Relaxed structures: P-421m BaSe3(100) on R-3m B(10-11)

2 cells of BaSe3(100) on 3 of B(10-11), with [011] along [2-31-1]; the film is strained by +4.1% and +0.5% in the plane and −1.5% along its normal. The learned potential PET-MAD placed the film on the substrate, for up to three pairs of terminations. DFT then relaxed up to 6 Å on each side of the interface, with the rest of the substrate held and the rest of the film rigid, and the same atoms of each slab alone.

The interface (144 B, 14 Ba and 42 Se atoms), relaxed in r2SCAN+rVV10:
200
Lattice="-7.344 -4.4025 0 7.344 -4.4025 0 0 0 53.76" pbc="T T F"
B -4.895 -3.325 6.545
B 0.001 -3.325 6.545
B 4.897 -3.325 6.545
B -2.446 -6.132 6.593
B 2.45 -6.132 6.593
B 0.002 -1.73 6.593
B -0.899 -6.924 6.982
B 0.896 -6.925 6.981
B -3.347 -2.522 6.982
B -1.552 -2.523 6.981
B 1.549 -2.522 6.982
B 3.344 -2.523 6.981
B -5.786 -3.996 7.84
B -4.008 -3.996 7.841
B -0.89 -3.996 7.84
B 0.888 -3.996 7.841
B 4.006 -3.996 7.84
B 5.784 -3.996 7.841
B -3.322 -5.492 7.906
B -1.572 -5.492 7.907
B 1.574 -5.492 7.906
B 3.324 -5.492 7.907
B -0.874 -1.09 7.906
B 0.876 -1.09 7.907
B -1.005 -6.967 8.773
B 1.007 -6.967 8.772
B -3.453 -2.564 8.773
B -1.441 -2.565 8.772
B 1.443 -2.564 8.773
B 3.455 -2.565 8.772
B -2.448 -6.112 9.343
B 2.448 -6.112 9.343
B -4.896 -3.492 9.256
B 0 -3.492 9.256
B 4.896 -3.492 9.256
B 0 -1.71 9.343
B 0.001 -6.441 10.379
B -2.447 -2.038 10.379
B 2.449 -2.038 10.379
B -4.896 -4.636 10.472
B 0 -4.636 10.472
B 4.896 -4.636 10.472
B -3.453 -5.583 10.955
B -1.443 -5.583 10.955
B 1.443 -5.583 10.955
B 3.453 -5.583 10.955
B -1.005 -1.181 10.955
B 1.005 -1.181 10.955
B -0.871 -7.053 11.802
B 0.871 -7.053 11.802
B -3.319 -2.65 11.802
B -1.577 -2.65 11.802
B 1.577 -2.65 11.802
B 3.319 -2.65 11.802
B -5.767 -4.156 11.882
B -4.025 -4.156 11.882
B -0.871 -4.156 11.882
B 0.871 -4.156 11.882
B 4.025 -4.156 11.882
B 5.767 -4.156 11.882
B -3.453 -5.625 12.729
B -1.443 -5.625 12.729
B 1.443 -5.625 12.729
B 3.453 -5.625 12.729
B -1.005 -1.223 12.729
B 1.005 -1.223 12.729
B 0 -6.568 13.231
B -2.448 -2.166 13.231
B 2.448 -2.166 13.231
B -4.896 -4.781 13.322
B 0 -4.781 13.322
B 4.896 -4.781 13.322
B -2.448 -5.066 14.377
B 2.448 -5.066 14.377
B 0 -0.664 14.377
B 0 -7.682 14.469
B -2.448 -3.279 14.469
B 2.448 -3.279 14.469
B -5.901 -4.222 14.971
B -3.891 -4.222 14.971
B -1.005 -4.222 14.971
B 1.005 -4.222 14.971
B 3.891 -4.222 14.971
B 5.901 -4.222 14.971
B -3.319 -5.691 15.818
B -1.577 -5.691 15.818
B 1.577 -5.691 15.818
B 3.319 -5.691 15.818
B -0.871 -1.289 15.818
B 0.871 -1.289 15.818
B -0.871 -7.197 15.898
B 0.871 -7.197 15.898
B -3.319 -2.795 15.898
B -1.577 -2.795 15.898
B 1.577 -2.795 15.898
B 3.319 -2.795 15.898
B -5.901 -4.264 16.744
B -3.891 -4.264 16.744
B -1.005 -4.264 16.744
B 1.005 -4.264 16.744
B 3.891 -4.264 16.744
B 5.901 -4.264 16.744
B -2.465 -5.208 17.241
B 0.017 -0.806 17.238
B -0.004 -7.818 17.334
B 2.449 -5.205 17.253
B -2.442 -3.414 17.335
B 2.447 -3.423 17.353
B -4.89 -3.723 18.375
B 0.042 -3.709 18.396
B 4.848 -3.713 18.394
B -2.493 -6.33 18.466
B 2.451 -6.302 18.518
B 0.042 -1.925 18.469
B -1.03 -7.275 18.861
B -1.422 -2.87 18.877
B 1.031 -7.269 18.952
B -3.471 -2.861 18.97
B 1.447 -2.873 19.071
B 3.449 -2.87 19.068
B -1.528 -5.851 19.791
B -5.773 -4.359 19.826
B -4.008 -4.356 19.828
B -0.889 -4.314 19.764
B 5.784 -4.319 19.756
B -0.919 -1.451 19.805
B 1.562 -5.825 19.949
B 0.835 -4.314 19.949
B -3.273 -5.857 19.97
B 3.323 -5.816 19.967
B 4.06 -4.311 19.953
B 0.829 -1.457 19.972
B -0.82 -7.304 20.597
B -1.621 -2.899 20.627
B 0.917 -7.316 20.72
B -3.369 -2.91 20.738
B 1.496 -2.892 20.882
B 3.399 -2.892 20.876
B -4.891 -3.681 21.069
B -2.177 -6.394 21.313
B -0.228 -3.778 21.3
B 5.145 -3.783 21.296
B -0.251 -1.988 21.325
B 2.43 -6.442 21.385
Se -1.164 -5.145 22.686
Se 6.199 -5.028 22.689
Se 1.914 -6.644 23.378
Se 1.517 -1.995 24.515
Ba -2.288 -2.901 24.649
Ba 4.771 -2.892 24.583
Se 2.626 -5.322 25.235
Se -4.492 -5.073 25.906
Se -0.781 -0.531 26.508
Se -0.695 -5.045 26.567
Ba 1.468 -2.835 27.893
Ba 1.453 -7.277 27.988
Se -2.13 -3.743 27.972
Se 5.134 -3.65 27.954
Se -3.627 -4.996 29.314
Se 3.717 -4.996 29.314
Se 0.042 -5.169 30.136
Se 0.043 -0.767 30.136
Ba -2.202 -7.279 31.527
Se 1.463 -6.463 31.535
Ba -2.202 -2.876 31.527
Se 1.463 -2.06 31.535
Se -4.445 -5.146 32.911
Se 2.899 -5.146 32.911
Se -0.77 -4.972 33.737
Se -0.77 -0.57 33.737
Ba 1.48 -7.266 35.127
Se -2.19 -3.683 35.134
Se 5.154 -3.683 35.134
Ba 1.479 -2.864 35.127
Se -3.627 -4.996 36.51
Se 3.717 -4.996 36.51
Se 0.042 -5.169 37.333
Se 0.043 -0.767 37.333
Ba -2.202 -7.279 38.724
Se 1.463 -6.463 38.732
Ba -2.202 -2.876 38.724
Se 1.463 -2.06 38.732
Se -4.445 -5.146 40.108
Se 2.899 -5.146 40.108
Se -0.77 -4.972 40.933
Se -0.77 -0.57 40.933
Se -2.226 -3.655 42.252
Se 5.118 -3.655 42.252
Ba 1.419 -7.219 42.357
Ba 1.419 -2.816 42.357
Se -3.669 -4.954 43.648
Se 3.675 -4.954 43.648
Se 0.151 -5.093 44.719
Se 0.151 -0.691 44.719
Ba -2.307 -7.211 45.679
Ba -2.307 -2.809 45.679
Se 1.683 -6.365 46.096
Se 1.683 -1.963 46.096
Se -4.171 -5.062 47.367
Se 3.173 -5.062 47.367

The strained slab of P-421m BaSe3(100) alone (14 Ba and 42 Se atoms), relaxed in r2SCAN+rVV10:
56
Lattice="-7.344 -4.4025 0 7.344 -4.4025 0 0 0 38.4" pbc="T T F"
Se -0.282 -5.226 6.98
Se -0.282 -0.823 6.979
Se 1.191 -6.554 8.243
Se 1.191 -2.151 8.243
Ba -2.172 -7.373 8.649
Ba -2.172 -2.97 8.65
Se -4.631 -5.265 9.623
Se 2.713 -5.265 9.624
Se -0.816 -5.105 10.686
Se -0.816 -0.702 10.686
Ba 1.462 -7.378 11.965
Ba 1.463 -2.976 11.963
Se -2.247 -3.791 12.068
Se 5.097 -3.791 12.068
Se -3.683 -5.128 13.393
Se 3.661 -5.128 13.393
Se -0.013 -5.301 14.215
Se -0.013 -0.898 14.215
Ba -2.258 -7.41 15.607
Se 1.407 -6.594 15.614
Ba -2.258 -3.008 15.607
Se 1.407 -2.192 15.614
Se -4.5 -5.278 16.99
Se 2.844 -5.278 16.99
Se -0.825 -5.104 17.816
Se -0.825 -0.701 17.816
Ba 1.424 -7.398 19.207
Se -2.245 -3.814 19.213
Se 5.099 -3.814 19.213
Ba 1.424 -2.995 19.207
Se -3.683 -5.128 20.59
Se 3.661 -5.128 20.59
Se -0.013 -5.301 21.412
Se -0.013 -0.898 21.412
Ba -2.258 -7.41 22.804
Se 1.407 -6.594 22.811
Ba -2.258 -3.008 22.804
Se 1.407 -2.192 22.811
Se -4.5 -5.278 24.187
Se 2.844 -5.278 24.187
Se -0.825 -5.104 25.013
Se -0.825 -0.701 25.013
Se -2.282 -3.787 26.331
Se 5.062 -3.787 26.331
Ba 1.363 -7.35 26.437
Ba 1.363 -2.948 26.437
Se -3.725 -5.085 27.728
Se 3.619 -5.085 27.728
Se 0.096 -5.224 28.799
Se 0.096 -0.822 28.799
Ba -2.362 -7.343 29.758
Ba -2.362 -2.94 29.758
Se 1.628 -6.497 30.175
Se 1.628 -2.094 30.175
Se -4.226 -5.193 31.446
Se 3.118 -5.193 31.446
